Relaxed structures: I4/mmm Sr2ZnN2(001) on F-43m GaSb(100)

5 cells of Sr2ZnN2(001) on 4 of GaSb(100), with [120] along [01-1]; the film is strained by +0.6% and +0.6% in the plane and −0.1% along its normal. The learned potential PET-MAD placed the film on the substrate, for up to three pairs of terminations. DFT then relaxed up to 6 Å on each side of the interface, with the rest of the substrate held and the rest of the film rigid, and the same atoms of each slab alone.

The interface (32 Ga, 40 N, 32 Sb, 40 Sr and 20 Zn atoms), relaxed in r2SCAN+rVV10:
164
Lattice="0 8.6404 0 -8.6404 0 0 0 0 61.44" pbc="T T F"
Ga -8.632 -0.001 6.75
Ga -4.312 4.32 6.75
Sb -6.141 0 6.865
Sb -2.484 0.003 6.869
Sb -6.805 4.323 6.869
Sb -1.821 4.32 6.865
Ga -6.482 2.159 8.472
Ga -2.161 2.16 8.475
Ga -6.481 6.48 8.475
Ga -2.162 6.48 8.472
Sb -4.321 2.171 10.046
Sb 0 2.151 10.046
Sb -4.32 6.472 10.046
Sb -0.001 6.491 10.046
Ga -4.32 0 11.565
Ga 0 0 11.565
Ga -4.32 4.32 11.565
Ga 0 4.32 11.565
Sb -6.48 0 13.092
Sb -2.16 0 13.092
Sb -6.48 4.32 13.092
Sb -2.16 4.32 13.092
Ga -6.48 2.16 14.62
Ga -2.16 2.16 14.62
Ga -6.48 6.48 14.62
Ga -2.16 6.48 14.62
Sb -4.32 2.16 16.147
Sb 0 2.16 16.147
Sb -4.32 6.48 16.147
Sb 0 6.48 16.147
Ga -4.32 0 17.675
Ga 0 0 17.675
Ga -4.32 4.32 17.675
Ga 0 4.32 17.675
Sb -6.48 0 19.202
Sb -2.16 0 19.202
Sb -6.48 4.32 19.202
Sb -2.16 4.32 19.202
Ga -6.48 2.16 20.73
Ga -2.16 2.16 20.73
Ga -6.48 6.48 20.73
Ga -2.16 6.48 20.73
Sb -4.32 2.16 22.257
Sb 0 2.16 22.257
Sb -4.32 6.48 22.257
Sb 0 6.48 22.257
Ga -4.32 0 23.785
Ga 0 0 23.785
Ga -4.32 4.32 23.785
Ga 0 4.32 23.785
Sb -6.489 4.359 25.265
Sb -6.471 8.602 25.265
Sb -2.163 4.367 25.362
Sb -2.157 8.595 25.364
Ga -6.482 2.16 26.681
Ga -2.16 2.162 26.829
Ga -6.477 6.481 26.833
Ga -2.159 6.481 27.034
Sb -8.568 1.825 28.282
Sb -4.394 2.502 28.278
Sb -4.455 6.416 28.564
Sb -8.502 6.553 28.562
Ga -5.196 0.308 29.537
Ga -7.762 4.024 29.535
Sr -1.556 4.824 31.289
Sr -6.478 6.489 31.303
Sr -2.752 8.163 31.282
N -5.607 0.46 31.39
Sr -8.297 1.212 31.387
Sr -4.656 3.13 31.382
N -7.352 3.877 31.39
N -2.158 2.164 31.77
N -3.898 5.67 31.847
N -0.417 7.303 31.848
Zn -5.569 0.429 33.262
Zn -7.386 3.926 33.263
Zn -2.158 2.178 33.566
Zn -3.892 5.672 33.63
Zn -0.423 7.327 33.631
N -5.611 0.454 35.079
N -7.345 3.918 35.079
N -2.158 2.188 35.388
N -3.9 5.642 35.439
N -0.415 7.376 35.439
Sr -8.225 1.313 35.472
Sr -4.732 3.058 35.471
Sr -1.313 4.78 35.501
Sr -6.478 6.506 35.471
Sr -3.003 8.232 35.501
Sr -5.614 0.459 37.84
Sr -2.158 2.187 37.84
Sr -7.342 3.915 37.84
Sr -3.886 5.643 37.84
Sr -0.43 7.371 37.84
N -8.207 1.321 38.035
N -4.751 3.05 38.035
N -1.295 4.778 38.035
N -6.479 6.506 38.035
N -3.023 8.234 38.035
Zn -8.207 1.323 39.862
Zn -4.75 3.051 39.862
Zn -1.294 4.779 39.862
Zn -6.478 6.507 39.862
Zn -3.022 8.235 39.862
N -8.206 1.322 41.689
N -4.75 3.05 41.689
N -1.294 4.778 41.689
N -6.478 6.506 41.689
N -3.022 8.234 41.689
Sr -5.614 0.459 41.882
Sr -2.157 2.187 41.882
Sr -7.342 3.915 41.882
Sr -3.886 5.643 41.882
Sr -0.429 7.371 41.882
Sr -8.206 1.323 44.225
Sr -4.75 3.051 44.225
Sr -1.294 4.779 44.225
Sr -6.478 6.507 44.225
Sr -3.022 8.235 44.225
N -5.615 0.457 44.42
N -2.159 2.186 44.42
N -7.343 3.913 44.42
N -3.887 5.642 44.42
N -0.431 7.37 44.42
Zn -5.614 0.459 46.247
Zn -2.158 2.187 46.247
Zn -7.343 3.915 46.247
Zn -3.886 5.643 46.247
Zn -0.43 7.371 46.247
N -5.614 0.458 48.074
N -2.158 2.186 48.074
N -7.342 3.914 48.074
N -3.886 5.642 48.074
N -0.429 7.37 48.074
Sr -8.206 1.323 48.268
Sr -4.75 3.051 48.268
Sr -1.293 4.779 48.268
Sr -6.478 6.507 48.268
Sr -3.021 8.235 48.268
Sr -5.617 0.458 50.604
Sr -2.161 2.186 50.604
Sr -7.345 3.914 50.604
Sr -3.889 5.642 50.604
Sr -0.433 7.37 50.604
N -8.208 1.32 50.785
N -4.752 3.048 50.785
N -1.296 4.776 50.785
N -6.48 6.504 50.785
N -3.023 8.232 50.785
Zn -8.204 1.321 52.609
Zn -4.747 3.049 52.609
Zn -1.291 4.777 52.609
Zn -6.476 6.505 52.609
Zn -3.019 8.233 52.609
N -8.2 1.319 54.43
N -4.744 3.047 54.43
N -1.288 4.775 54.43
N -6.472 6.503 54.43
N -3.016 8.231 54.43
Sr -5.606 0.457 54.709
Sr -2.15 2.185 54.709
Sr -7.334 3.913 54.709
Sr -3.878 5.641 54.709
Sr -0.422 7.37 54.709

The strained slab of I4/mmm Sr2ZnN2(001) alone (40 N, 40 Sr and 20 Zn atoms), relaxed in r2SCAN+rVV10:
100
Lattice="0 8.6404 0 -8.6404 0 0 0 0 38.4" pbc="T T F"
Sr -8.204 1.325 7.591
Sr -4.749 3.053 7.591
Sr -1.293 4.781 7.591
Sr -6.477 6.509 7.591
Sr -3.02 8.237 7.591
N -5.617 0.459 7.814
N -2.16 2.186 7.814
N -7.345 3.914 7.814
N -3.888 5.642 7.814
N -0.433 7.37 7.814
Zn -5.615 0.463 9.638
Zn -2.159 2.191 9.637
Zn -7.343 3.919 9.637
Zn -3.887 5.647 9.638
Zn -0.431 7.375 9.637
N -5.615 0.465 11.458
N -2.159 2.193 11.458
N -7.343 3.921 11.458
N -3.887 5.65 11.458
N -0.43 7.378 11.458
Sr -8.206 1.329 11.657
Sr -4.75 3.057 11.657
Sr -1.294 4.785 11.657
Sr -6.478 6.513 11.657
Sr -3.022 8.242 11.657
Sr -5.614 0.466 13.985
Sr -2.158 2.194 13.985
Sr -7.342 3.922 13.985
Sr -3.886 5.651 13.985
Sr -0.43 7.379 13.985
N -8.207 1.329 14.18
N -4.751 3.057 14.18
N -1.294 4.785 14.18
N -6.479 6.513 14.18
N -3.022 8.241 14.18
Zn -8.206 1.33 16.006
Zn -4.75 3.058 16.006
Zn -1.294 4.786 16.006
Zn -6.478 6.514 16.006
Zn -3.022 8.242 16.006
N -8.206 1.329 17.834
N -4.749 3.058 17.834
N -1.293 4.786 17.834
N -6.478 6.514 17.834
N -3.021 8.242 17.834
Sr -5.613 0.466 18.027
Sr -2.157 2.195 18.027
Sr -7.341 3.923 18.027
Sr -3.885 5.651 18.027
Sr -0.429 7.379 18.027
Sr -8.206 1.33 20.37
Sr -4.75 3.058 20.37
Sr -1.294 4.787 20.37
Sr -6.478 6.515 20.37
Sr -3.022 8.243 20.37
N -5.615 0.465 20.565
N -2.159 2.193 20.565
N -7.343 3.921 20.565
N -3.886 5.649 20.565
N -0.43 7.377 20.565
Zn -5.614 0.466 22.392
Zn -2.158 2.194 22.392
Zn -7.342 3.922 22.392
Zn -3.886 5.65 22.392
Zn -0.43 7.378 22.392
N -5.614 0.466 24.219
N -2.157 2.194 24.219
N -7.342 3.922 24.219
N -3.885 5.65 24.219
N -0.429 7.378 24.219
Sr -8.206 1.33 24.412
Sr -4.749 3.058 24.412
Sr -1.293 4.787 24.412
Sr -6.477 6.515 24.412
Sr -3.021 8.243 24.412
Sr -5.617 0.465 26.749
Sr -2.161 2.193 26.749
Sr -7.345 3.921 26.749
Sr -3.889 5.65 26.749
Sr -0.433 7.378 26.749
N -8.208 1.327 26.93
N -4.751 3.056 26.93
N -1.295 4.784 26.93
N -6.479 6.512 26.93
N -3.023 8.24 26.93
Zn -8.203 1.329 28.754
Zn -4.747 3.057 28.754
Zn -1.291 4.785 28.754
Zn -6.475 6.513 28.754
Zn -3.019 8.241 28.754
N -8.2 1.327 30.574
N -4.744 3.055 30.574
N -1.288 4.783 30.574
N -6.472 6.511 30.574
N -3.016 8.239 30.574
Sr -5.606 0.465 30.853
Sr -2.15 2.193 30.853
Sr -7.334 3.921 30.853
Sr -3.878 5.649 30.853
Sr -0.422 7.377 30.853

The interface (32 Ga, 40 N, 32 Sb, 40 Sr and 20 Zn atoms), relaxed in r2SCAN+rVV10:
164
Lattice="0 8.6404 0 -8.6404 0 0 0 0 64.8" pbc="T T F"
Sb -2.249 0.001 6.805
Sb -6.569 4.321 6.805
Ga -2.153 1.584 8.793
Ga -6.476 2.728 8.79
Ga -6.473 5.904 8.793
Ga -2.156 7.048 8.79
Sb -8.637 2.159 10.213
Sb -4.316 2.17 10.21
Sb -8.636 6.491 10.21
Sb -4.317 6.479 10.213
Ga -8.618 0.004 11.765
Ga -4.343 0.006 11.754
Ga -4.298 4.324 11.765
Ga -0.023 4.326 11.754
Sb -6.48 0 13.294
Sb -2.16 0 13.294
Sb -6.48 4.32 13.294
Sb -2.16 4.32 13.294
Ga -6.48 2.16 14.821
Ga -2.16 2.16 14.821
Ga -6.48 6.48 14.821
Ga -2.16 6.48 14.821
Sb -4.32 2.16 16.349
Sb 0 2.16 16.349
Sb -4.32 6.48 16.349
Sb 0 6.48 16.349
Ga -4.32 0 17.876
Ga 0 0 17.876
Ga -4.32 4.32 17.876
Ga 0 4.32 17.876
Sb -6.48 0 19.403
Sb -2.16 0 19.403
Sb -6.48 4.32 19.403
Sb -2.16 4.32 19.403
Ga -6.48 2.16 20.931
Ga -2.16 2.16 20.931
Ga -6.48 6.48 20.931
Ga -2.16 6.48 20.931
Sb -4.32 2.16 22.458
Sb 0 2.16 22.458
Sb -4.32 6.48 22.458
Sb 0 6.48 22.458
Ga -4.32 0 23.986
Ga 0 0 23.986
Ga -4.32 4.32 23.986
Ga 0 4.32 23.986
Sb -6.48 0 25.513
Sb -2.16 0 25.513
Sb -6.48 4.32 25.513
Sb -2.16 4.32 25.513
Ga -6.476 2.167 27.026
Ga -2.201 2.144 27.089
Ga -6.448 6.456 27.062
Ga -2.198 6.51 27.096
Sb -4.392 2.017 28.646
Sb -8.62 2.052 28.559
Sb -8.619 6.525 28.605
Sb -4.352 6.543 28.719
Ga -3.784 4.244 29.869
Ga -0.381 4.274 29.862
Ga -7.9 8.615 30.09
Ga -5.376 8.621 30.17
Sb -2.05 3.738 31.692
Sb -6.901 0.836 32.463
Sr -8.207 6.568 34.215
Sr -1.295 1.593 34.299
Sr -4.421 8.272 34.343
Sr -6.253 3.416 34.412
N -7.351 0.477 34.459
Sr -2.883 4.959 34.587
N -3.828 2.296 34.815
N -0.241 4.032 34.805
N -5.454 5.849 34.773
N -1.978 7.519 34.767
Zn -7.197 0.598 36.321
Zn -3.795 2.303 36.615
Zn -0.265 4.045 36.608
Zn -5.507 5.842 36.583
Zn -1.985 7.548 36.578
N -7.205 0.611 38.135
N -3.757 2.331 38.434
N -0.3 4.063 38.427
N -5.499 5.797 38.404
N -2.025 7.53 38.4
Sr -1.18 1.484 38.537
Sr -6.341 3.213 38.547
Sr -8.086 6.64 38.532
Sr -4.604 8.378 38.543
Sr -2.895 4.925 38.574
Sr -7.214 0.608 40.892
Sr -3.758 2.336 40.892
Sr -0.301 4.064 40.892
Sr -5.486 5.792 40.892
Sr -2.029 7.52 40.892
N -1.166 1.471 41.087
N -6.35 3.199 41.087
N -2.894 4.927 41.087
N -8.078 6.655 41.087
N -4.622 8.383 41.087
Zn -1.166 1.472 42.914
Zn -6.35 3.2 42.914
Zn -2.894 4.928 42.914
Zn -8.078 6.656 42.914
Zn -4.622 8.384 42.914
N -1.165 1.471 44.741
N -6.349 3.199 44.741
N -2.893 4.927 44.741
N -8.077 6.655 44.741
N -4.621 8.383 44.741
Sr -7.213 0.608 44.934
Sr -3.757 2.336 44.934
Sr -0.301 4.064 44.934
Sr -5.485 5.792 44.934
Sr -2.029 7.52 44.934
Sr -1.165 1.472 47.277
Sr -6.35 3.2 47.277
Sr -2.893 4.928 47.277
Sr -8.078 6.656 47.277
Sr -4.622 8.384 47.277
N -7.214 0.607 47.472
N -3.758 2.335 47.472
N -0.302 4.063 47.472
N -5.486 5.791 47.472
N -2.03 7.519 47.472
Zn -7.214 0.608 49.299
Zn -3.758 2.336 49.299
Zn -0.302 4.064 49.299
Zn -5.486 5.792 49.299
Zn -2.03 7.52 49.299
N -7.213 0.607 51.126
N -3.757 2.335 51.126
N -0.301 4.063 51.126
N -5.485 5.791 51.126
N -2.029 7.519 51.126
Sr -1.165 1.472 51.32
Sr -6.349 3.2 51.32
Sr -2.893 4.928 51.32
Sr -8.077 6.656 51.32
Sr -4.621 8.384 51.32
Sr -7.217 0.607 53.656
Sr -3.761 2.335 53.656
Sr -0.304 4.063 53.656
Sr -5.489 5.791 53.656
Sr -2.033 7.519 53.656
N -1.167 1.469 53.837
N -6.351 3.197 53.837
N -2.895 4.925 53.837
N -8.079 6.653 53.837
N -4.623 8.381 53.837
Zn -1.163 1.47 55.661
Zn -6.347 3.198 55.661
Zn -2.891 4.926 55.661
Zn -8.075 6.655 55.661
Zn -4.619 8.383 55.661
N -1.159 1.468 57.482
N -6.343 3.196 57.482
N -2.887 4.924 57.482
N -8.072 6.652 57.482
N -4.615 8.38 57.482
Sr -7.206 0.606 57.761
Sr -3.749 2.335 57.761
Sr -0.293 4.063 57.761
Sr -5.478 5.791 57.761
Sr -2.021 7.519 57.761
